Relaxed structures: Pnnm CrB4(101) on Fm-3m Rh2P(100)

1 cell of CrB4(101) on 2 of Rh2P(100), with [10-1] along [001]; the film is strained by +0.9% and +0.0% in the plane and +0.0% along its normal. The learned potential PET-MAD placed the film on the substrate, for up to three pairs of terminations. DFT then relaxed up to 6 Å on each side of the interface, with the rest of the substrate held and the rest of the film rigid, and the same atoms of each slab alone.

The interface (40 B, 10 Cr, 10 P and 20 Rh atoms), relaxed in r2SCAN+rVV10:
80
Lattice="3.8877 3.8877 0 -3.8877 3.8877 0 0 0 38.4" pbc="T T F"
P -1.943 1.945 7.052
P 1.945 1.945 7.052
Rh 0.001 1.944 8.261
Rh -1.942 3.889 8.26
Rh 1.946 3.889 8.26
Rh 0.001 5.831 8.261
P 0.001 0 9.646
P 0.001 3.888 9.646
Rh 0 1.942 11.008
Rh -1.944 3.887 11.008
Rh 1.943 3.887 11.008
Rh 0 5.83 11.008
P -1.944 1.944 12.371
P 1.944 1.944 12.371
Rh 0 1.944 13.745
Rh -1.944 3.888 13.745
Rh 1.944 3.888 13.745
Rh 0 5.832 13.745
P 0.001 0.001 15.106
P 0 3.89 15.106
Rh 0.002 1.942 16.494
Rh -1.94 3.873 16.479
Rh 1.939 3.893 16.494
Rh -0.017 5.838 16.478
P -1.93 1.93 17.867
P 1.926 1.962 17.867
Rh -1.814 3.965 19.188
Rh 0.071 5.967 19.188
Rh -0.027 1.873 19.256
Rh 1.867 3.866 19.257
B -3.032 3.414 20.836
B -0.481 4.751 20.837
B -0.515 0.544 20.977
B 0.536 3.381 20.977
Cr 1.521 1.525 21.404
Cr 1.517 5.416 21.404
B -1.449 3.49 21.706
B -0.405 6.334 21.707
B -0.392 2.107 21.848
B 2.099 3.504 21.848
B -1.973 4.411 23.226
B 0.516 5.811 23.226
B 0.529 1.558 23.374
B 1.55 4.424 23.374
Cr -1.383 2.515 23.795
Cr 2.507 2.513 23.795
B -3.277 3.479 24.164
B -0.416 4.506 24.163
B 0.626 3.122 24.305
B 3.114 4.521 24.305
B -2.343 2.953 25.654
B -0.944 5.435 25.651
B -1.305 1.567 25.799
B 1.559 2.588 25.8
Cr -0.342 3.556 26.198
Cr 3.546 3.555 26.199
B -2.245 4.524 26.597
B 0.623 5.547 26.597
B 0.262 1.677 26.745
B 1.658 4.159 26.742
B -1.313 3.991 28.066
B 0.092 6.475 28.063
B -0.295 2.595 28.211
B 2.582 3.603 28.213
Cr 0.688 0.703 28.595
Cr 0.69 4.589 28.594
B -2.213 2.684 29.006
B -1.217 5.574 29.007
B -1.219 1.272 29.177
B 1.26 2.681 29.177
B -2.79 3.605 30.583
B -0.293 4.996 30.587
B -0.301 0.741 30.744
B 0.729 3.598 30.74
Cr 1.696 1.71 30.948
Cr 1.7 5.593 30.948
B -1.216 3.637 31.245
B -0.262 6.569 31.246
B -0.249 2.305 31.413
B 2.292 3.648 31.413

The strained slab of Pnnm CrB4(101) alone (40 B and 10 Cr atoms), relaxed in r2SCAN+rVV10:
50
Lattice="3.8877 3.8877 0 -3.8877 3.8877 0 0 0 24" pbc="T T F"
B -2.994 3.452 6.702
B -0.456 4.801 6.702
B -0.423 0.528 6.888
B 0.508 3.485 6.889
Cr 1.479 1.487 7.229
Cr 1.468 5.387 7.229
B -1.435 3.486 7.432
B -0.421 6.36 7.432
B -0.41 2.113 7.587
B 2.093 3.498 7.587
B -1.966 4.43 9.024
B 0.522 5.83 9.025
B 0.532 1.587 9.181
B 1.567 4.44 9.18
Cr -1.372 2.539 9.598
Cr 2.519 2.535 9.598
B -3.269 3.492 9.965
B -0.415 4.525 9.964
B 0.633 3.149 10.099
B 3.13 4.541 10.099
B -2.34 2.968 11.456
B -0.941 5.45 11.453
B -1.302 1.582 11.601
B 1.562 2.603 11.602
Cr -0.339 3.571 12
Cr 3.549 3.57 12.001
B -2.242 4.538 12.399
B 0.626 5.562 12.399
B 0.265 1.692 12.547
B 1.661 4.174 12.543
B -1.31 4.006 13.868
B 0.095 6.49 13.865
B -0.292 2.61 14.013
B 2.585 3.618 14.015
Cr 0.691 0.718 14.397
Cr 0.694 4.604 14.395
B -2.21 2.699 14.808
B -1.214 5.589 14.809
B -1.216 1.287 14.979
B 1.263 2.696 14.978
B -2.787 3.62 16.384
B -0.29 5.011 16.388
B -0.298 0.756 16.546
B 0.733 3.613 16.542
Cr 1.699 1.725 16.75
Cr 1.703 5.609 16.75
B -1.213 3.652 17.047
B -0.259 6.584 17.048
B -0.245 2.32 17.215
B 2.295 3.663 17.215
